Relaxed structures from a DFT study of interstitial H in amorphous In-Ga-Zn oxide (In:Ga:Zn = 1:3:2)

They can include metastable forms and reference structures, such as a clean host or a free molecule. Learned potentials proposed many of the starting structures, and made any amorphous part.

A periodic cell (Ga36HIn12O96Zn24, charge -1), relaxed in HSE06:
169
Lattice="12.9185 0 0 0 12.9185 0 0 0 12.9185" pbc="T T T"
O 2.485 2.243 0.045
Ga 10.328 4.814 0.255
O 4.467 10.599 0.269
O 10.662 11.782 0.303
O 2.073 5.123 0.365
Zn 4.708 8.704 0.392
Zn 6.448 1.246 0.647
O 6.677 3.105 0.633
Zn 7.423 6.304 0.767
O 6.968 12.248 0.838
Ga 10.975 1.734 0.876
O 1.295 7.859 0.857
O 0.602 10.794 1.143
O 11.363 3.545 1.152
In 2.736 11.325 1.178
O 11.465 8.104 1.258
O 12.46 0.773 1.408
O 5.54 5.537 1.44
O 9.185 5.608 1.395
O 8.567 9.805 1.411
Ga 12.107 11.896 1.448
In 8.918 12.051 1.43
Zn 1.345 1.591 1.581
O 9.635 1.14 1.961
Ga 5.691 3.846 2.046
H 4.233 12.591 1.972
Ga 0.016 7.359 2.081
O 2.151 0.048 2.344
O 4.742 8.354 2.308
Zn 10.276 9.231 2.286
Ga 5.693 12.237 2.264
In 2.285 4.743 2.402
O 7.301 7.351 2.381
O 6.286 1.056 2.684
O 0.983 3.168 2.651
O 4.007 3.351 2.733
O 0.102 5.66 2.706
Zn 7.022 9.197 2.733
Ga 12.258 3.978 2.751
Ga 5.403 6.749 2.816
O 11.451 10.815 2.911
O 2.603 10.189 2.953
Zn 8.985 6.506 3.128
Zn 2.898 8.219 3.211
O 5.985 10.761 3.289
O 3.249 6.242 3.405
Zn 0.646 10.294 3.409
O 0.612 8.331 3.525
O 8.73 11.704 3.471
O 6.755 3.797 3.57
Zn 10.023 1.75 3.845
O 9.951 8.089 3.801
Ga 6.849 2.018 4.096
O 11.037 3.53 4.051
Ga 2.332 12.735 4.135
Zn 4.182 10.368 4.18
Ga 10.355 11.552 4.245
Ga 3.766 2.653 4.438
O 5.926 6.388 4.534
O 11.107 0.225 4.618
Zn 7.325 11.157 4.688
O 0.797 11.845 4.722
O 2.357 1.514 4.841
O 8.844 5.412 4.783
O 3.916 12.138 4.789
O 8.411 1.774 4.933
O 7.422 9.157 4.923
Ga 7.05 5.006 5.033
O 3.901 8.674 5.029
Zn 0.013 7.371 5.058
O 5.353 1.975 5.251
Ga 9.201 8.777 5.299
Ga 10.478 4.737 5.397
Zn 3.246 5.745 5.357
O 3.082 3.873 5.614
O 9.943 10.48 5.686
Ga 12.566 12.888 5.701
O 11.739 6.033 5.828
In 5.771 8.093 5.888
O 1.545 6.637 6.121
O 6.748 12.248 6.124
Zn 4.778 0.131 6.194
O 12.617 8.902 6.337
O 12.736 1.555 6.52
O 6.316 4.315 6.542
Zn 8.039 0.806 6.565
In 1.839 2.426 6.709
O 4.227 6.694 6.782
In 2.751 8.178 6.807
O 9.504 7.91 6.867
O 10.386 3.869 7.023
O 2.31 10.22 7.011
Ga 5.465 2.773 7.138
O 9.775 0.293 7.223
Zn 0.3 5.503 7.163
O 6.943 6.939 7.168
O 3.87 1.623 7.321
O 5.475 9.676 7.34
Ga 0.534 10.191 7.332
O 12.427 11.769 7.343
In 10.855 1.978 7.635
In 11.425 7.891 7.677
Ga 6.392 11.233 7.659
In 10.086 11.242 7.668
O 0.829 3.833 7.839
O 6.828 1.69 7.857
In 5.499 5.754 8.084
O 4.825 12.221 8.117
Ga 8.304 7.488 8.201
O 8.051 11.073 8.402
O 4.861 3.85 8.614
Zn 10.542 5.012 8.614
In 3.837 10.357 8.633
O 1.61 1.373 8.702
O 12.173 6.301 8.685
O 10.666 9.536 8.684
Zn 0.161 0.053 8.836
Ga 3.379 0.597 8.826
O 3.013 8.422 8.927
O 0.306 9.409 9.069
O 9.116 6.127 9.155
O 11.985 1.591 9.371
O 9.306 2.26 9.358
Ga 0.42 2.919 9.393
Ga 7.592 1.644 9.531
O 2.59 11.888 9.452
O 7.778 8.374 9.726
O 5.479 6.809 9.893
O 11.546 4.01 9.975
Ga 1.596 8.458 10.053
Ga 11.706 10.157 10.077
O 10.254 11.616 10.078
O 5.298 10.195 10.24
Ga 8.417 11.523 10.159
O 3.855 1.586 10.333
Ga 4.879 3.122 10.264
Ga 6.055 8.512 10.372
O 7.391 0.086 10.457
O 12.773 11.768 10.517
O 6.692 2.878 10.649
Zn 12.706 5.541 10.621
Ga 10.444 2.734 10.702
O 1.121 3.889 10.78
Zn 8.313 6.697 10.796
O 1.179 6.925 10.971
Ga 1.645 11.448 10.952
O 1.82 9.702 11.431
O 4.149 4.225 11.501
Zn 11.158 12.616 11.464
Zn 5.057 5.984 11.628
O 11.811 9.094 11.584
O 7.83 10.703 11.668
O 7.088 5.583 11.901
In 5.84 11.524 11.878
O 10.877 1.5 11.981
Ga 2.411 3.818 12.038
Ga 7.484 3.801 12.042
O 9.332 3.756 11.966
Ga 3.413 0.966 12.057
O 11.422 5.953 12.187
O 9.167 7.787 12.212
O 3.856 7.301 12.317
O 6.438 8.394 12.288
O 2.28 12.472 12.301
O 5.095 0.482 12.427
Ga 10.964 7.705 12.437
Ga 2.155 6.82 12.548
Ga 8.075 9.188 12.643
Zn 0.426 9.349 12.807

A periodic cell (Ga36HIn12O96Zn24, charge -1), relaxed in r2SCAN:
169
Lattice="12.9185 0 0 0 12.9185 0 0 0 12.9185" pbc="T T T"
H 8.266 0.907 0.004
O 2.562 2.259 0.077
O 10.664 11.861 0.246
Ga 10.321 4.84 0.302
O 2.107 5.166 0.375
Zn 4.741 8.841 0.469
Zn 6.799 1.254 0.574
O 6.52 3.151 0.582
Zn 7.439 6.406 0.735
O 4.496 10.844 0.674
O 6.996 11.631 0.704
Ga 11.113 1.757 0.921
O 1.328 7.899 0.911
O 0.523 10.808 1.042
O 11.39 3.589 1.192
O 11.495 8.12 1.232
In 2.541 11.298 1.2
In 8.874 12.254 1.292
O 12.604 0.758 1.442
O 5.48 5.607 1.402
O 9.155 5.632 1.426
O 8.695 9.764 1.417
Ga 12.06 11.917 1.433
Zn 1.479 1.584 1.646
Ga 5.606 11.945 1.835
Ga 5.593 3.901 1.988
O 9.833 1.155 2.067
Ga 0.01 7.356 2.085
O 2.579 0.138 2.334
O 4.584 8.37 2.32
Zn 10.332 9.237 2.303
In 2.251 4.766 2.424
O 7.249 7.414 2.369
O 6.181 0.762 2.46
O 0.976 3.152 2.68
O 3.942 3.365 2.719
Zn 7.178 9.299 2.71
Ga 12.256 3.981 2.809
O 0.097 5.67 2.757
Ga 5.378 6.816 2.794
O 11.472 10.843 2.921
O 2.471 10.231 3.027
Zn 8.932 6.534 3.148
Zn 2.787 8.22 3.221
O 5.888 10.746 3.213
O 8.681 11.739 3.35
O 6.687 3.657 3.479
O 3.191 6.258 3.451
O 0.558 8.326 3.559
Zn 0.534 10.279 3.552
O 9.947 8.082 3.808
Ga 6.719 1.814 3.898
Zn 10.018 1.82 3.901
O 11.042 3.559 4.125
Zn 4.167 10.314 4.146
Ga 2.387 12.704 4.14
Ga 10.291 11.641 4.165
Ga 3.726 2.633 4.415
O 5.912 6.335 4.488
Zn 7.226 11.276 4.544
O 11.075 0.271 4.655
O 0.774 11.918 4.654
O 8.29 1.666 4.78
O 8.786 5.365 4.755
O 2.327 1.487 4.852
Ga 6.993 4.886 4.937
O 7.392 9.224 4.867
O 3.896 12.041 4.875
O 3.881 8.643 5.026
Zn 12.896 7.344 5.079
O 5.307 1.879 5.151
Ga 9.172 8.847 5.267
Ga 10.425 4.768 5.444
Zn 3.242 5.72 5.363
O 3.103 3.846 5.645
O 9.957 10.529 5.602
Ga 12.565 0.012 5.687
O 11.669 6.081 5.92
In 5.773 8.066 5.851
O 1.517 6.606 6.127
O 6.734 12.262 6.075
Zn 4.776 0.112 6.2
O 12.614 8.904 6.347
Zn 8.025 0.831 6.497
O 6.258 4.288 6.486
O 12.749 1.568 6.562
In 1.851 2.424 6.745
O 4.214 6.674 6.78
O 9.45 7.992 6.848
In 2.735 8.165 6.805
O 2.311 10.223 6.995
Ga 5.458 2.758 7.123
O 10.328 3.877 7.063
O 9.742 0.335 7.205
Zn 0.311 5.518 7.225
O 6.928 6.917 7.165
O 3.904 1.604 7.337
O 12.45 11.786 7.331
O 5.498 9.644 7.352
Ga 0.539 10.185 7.353
Ga 6.43 11.211 7.59
In 10.16 11.269 7.576
In 10.853 1.986 7.691
In 11.376 7.867 7.664
O 6.856 1.709 7.828
O 0.826 3.842 7.878
In 5.481 5.757 8.109
O 4.88 12.203 8.139
Ga 8.268 7.54 8.188
O 8.112 11.017 8.281
O 4.865 3.834 8.624
Zn 10.562 5.035 8.636
In 3.851 10.358 8.616
O 12.198 6.325 8.736
O 10.684 9.561 8.667
Zn 0.222 0.064 8.832
O 1.674 1.408 8.765
Ga 3.435 0.598 8.876
O 3.028 8.417 8.934
O 9.171 6.212 9.136
O 0.341 9.446 9.102
O 12.022 1.572 9.393
O 9.321 2.192 9.438
Ga 0.421 2.929 9.441
O 2.594 11.894 9.435
Ga 7.583 1.627 9.522
O 7.718 8.37 9.731
O 5.434 6.812 9.94
O 11.541 4.017 9.991
Ga 8.509 11.501 10.017
O 10.33 11.721 9.982
Ga 1.625 8.477 10.081
Ga 11.721 10.197 10.062
Ga 4.908 3.136 10.29
O 7.303 12.894 10.306
O 4.022 1.502 10.416
Ga 6.015 8.514 10.435
O 5.206 10.191 10.354
O 12.81 11.792 10.529
O 6.724 2.874 10.652
Zn 12.715 5.564 10.657
Ga 10.431 2.772 10.773
O 1.116 3.912 10.826
Zn 8.311 6.708 10.775
O 1.188 6.959 11.024
Ga 1.676 11.469 10.963
Zn 11.203 12.701 11.417
O 4.156 4.261 11.5
O 1.857 9.721 11.478
O 7.966 10.616 11.471
O 11.774 9.101 11.557
Zn 5.049 6.021 11.715
In 6.029 11.618 11.711
O 7.086 5.616 11.902
O 11.045 1.579 12.017
O 9.323 3.787 12.006
Ga 2.429 3.833 12.065
Ga 7.467 3.82 12.074
Ga 3.547 0.959 12.173
O 11.418 5.961 12.204
O 9.118 7.763 12.237
O 3.89 7.439 12.331
O 2.36 12.48 12.305
Ga 10.923 7.713 12.424
O 6.423 8.499 12.357
Ga 2.205 6.878 12.585
O 5.19 0.399 12.7
Ga 8.107 9.261 12.663
Zn 0.381 9.306 12.776

A periodic cell (Ga36HIn12O96Zn24, charge -1), relaxed in HSE06:
169
Lattice="12.9185 0 0 0 12.9185 0 0 0 12.9185" pbc="T T T"
H 8.261 0.901 0.042
O 2.572 2.25 0.058
Ga 10.323 4.832 0.297
O 10.665 11.871 0.254
O 2.122 5.158 0.372
Zn 4.737 8.841 0.471
Zn 6.76 1.247 0.584
O 6.508 3.15 0.59
Zn 7.465 6.381 0.739
O 4.482 10.852 0.724
O 6.997 11.634 0.695
Ga 11.105 1.744 0.909
O 1.304 7.881 0.892
O 0.528 10.817 1.032
O 11.375 3.574 1.186
O 11.488 8.112 1.226
In 2.535 11.31 1.222
In 8.875 12.251 1.289
O 12.6 0.757 1.419
O 5.528 5.612 1.433
O 9.174 5.629 1.429
O 8.715 9.774 1.392
Ga 12.064 11.918 1.431
Zn 1.473 1.588 1.629
Ga 5.625 11.909 1.852
Ga 5.59 3.905 2.001
O 9.845 1.133 2.065
Ga 0.003 7.352 2.083
O 2.546 0.136 2.348
O 4.579 8.338 2.317
Zn 10.347 9.242 2.299
In 2.23 4.769 2.419
O 7.289 7.44 2.354
O 6.158 0.738 2.468
O 0.97 3.156 2.667
O 3.938 3.387 2.734
O 0.068 5.658 2.718
Zn 7.253 9.323 2.727
Ga 12.246 3.972 2.796
Ga 5.47 6.85 2.787
O 11.479 10.85 2.919
O 2.469 10.205 3.024
Zn 8.954 6.529 3.155
Zn 2.804 8.197 3.236
O 5.907 10.725 3.23
O 8.689 11.708 3.34
O 6.684 3.647 3.485
O 3.095 6.245 3.49
O 0.524 8.32 3.558
Zn 0.543 10.271 3.562
O 9.93 8.102 3.809
Ga 6.702 1.804 3.896
Zn 10.013 1.806 3.896
O 11.041 3.547 4.115
Zn 4.157 10.319 4.144
Ga 10.295 11.631 4.162
Ga 2.377 12.721 4.152
Ga 3.719 2.652 4.428
O 5.944 6.351 4.482
Zn 7.238 11.272 4.561
O 11.069 0.255 4.666
O 0.774 11.922 4.66
O 8.276 1.636 4.761
O 8.794 5.347 4.751
O 2.328 1.498 4.864
Ga 6.998 4.882 4.934
O 7.405 9.221 4.89
O 3.882 12.046 4.874
O 3.898 8.65 5.043
O 5.298 1.886 5.146
Zn 12.903 7.353 5.101
Ga 9.181 8.847 5.287
Ga 10.435 4.75 5.439
Zn 3.191 5.722 5.388
O 9.953 10.536 5.609
Ga 12.561 0.008 5.692
O 3.083 3.845 5.662
O 11.679 6.056 5.903
In 5.777 8.07 5.855
O 6.734 12.263 6.083
Zn 4.776 0.119 6.192
O 1.509 6.644 6.184
O 12.586 8.916 6.351
Zn 8.029 0.836 6.498
O 6.255 4.29 6.476
O 12.748 1.563 6.561
In 1.846 2.424 6.749
O 4.217 6.673 6.78
In 2.764 8.174 6.824
O 9.46 7.982 6.862
O 2.303 10.211 7.012
Ga 5.466 2.767 7.131
O 10.337 3.861 7.057
O 9.749 0.342 7.217
Zn 0.289 5.517 7.233
O 6.918 6.927 7.167
O 3.916 1.617 7.339
O 12.455 11.783 7.329
O 5.497 9.652 7.358
Ga 0.532 10.178 7.356
Ga 6.428 11.215 7.594
In 10.159 11.279 7.573
In 10.863 1.984 7.693
In 11.379 7.887 7.678
O 6.865 1.722 7.831
O 0.826 3.84 7.878
In 5.479 5.768 8.104
O 4.876 12.206 8.133
Ga 8.266 7.522 8.187
O 8.114 11.035 8.279
O 4.895 3.85 8.628
Zn 10.537 5.026 8.635
In 3.856 10.372 8.62
O 1.679 1.404 8.743
O 12.157 6.328 8.731
O 10.696 9.584 8.656
Zn 0.226 0.066 8.827
Ga 3.437 0.603 8.866
O 3.039 8.441 8.942
O 9.122 6.174 9.132
O 0.336 9.429 9.098
O 12.032 1.578 9.381
O 9.322 2.203 9.438
Ga 0.42 2.932 9.436
O 2.609 11.899 9.446
Ga 7.589 1.637 9.522
O 7.725 8.372 9.72
O 5.449 6.833 9.925
O 11.534 4.014 9.991
Ga 8.522 11.506 10.011
O 10.338 11.716 9.986
Ga 1.629 8.477 10.077
Ga 11.727 10.198 10.062
Ga 4.908 3.139 10.284
O 5.227 10.213 10.347
O 7.329 12.903 10.304
O 4.005 1.519 10.402
Ga 6.028 8.535 10.425
O 12.82 11.789 10.522
O 6.717 2.865 10.659
Zn 12.708 5.563 10.658
Ga 10.419 2.781 10.776
O 1.111 3.901 10.828
Zn 8.294 6.708 10.774
O 1.201 6.952 11.008
Ga 1.682 11.468 10.965
Zn 11.206 12.698 11.419
O 4.146 4.268 11.478
O 1.848 9.72 11.466
O 7.976 10.622 11.462
O 11.768 9.098 11.553
Zn 5.04 6.034 11.682
In 6.06 11.634 11.693
O 7.077 5.608 11.903
O 11.026 1.579 12.008
O 9.31 3.785 12.011
Ga 2.431 3.828 12.059
Ga 7.454 3.814 12.079
Ga 3.546 0.947 12.15
O 11.402 5.962 12.197
O 9.114 7.766 12.23
O 3.882 7.433 12.337
O 6.418 8.524 12.345
O 2.369 12.469 12.308
Ga 10.916 7.714 12.423
O 5.196 0.392 12.64
Ga 2.2 6.869 12.581
Ga 8.107 9.265 12.651
Zn 0.382 9.308 12.773
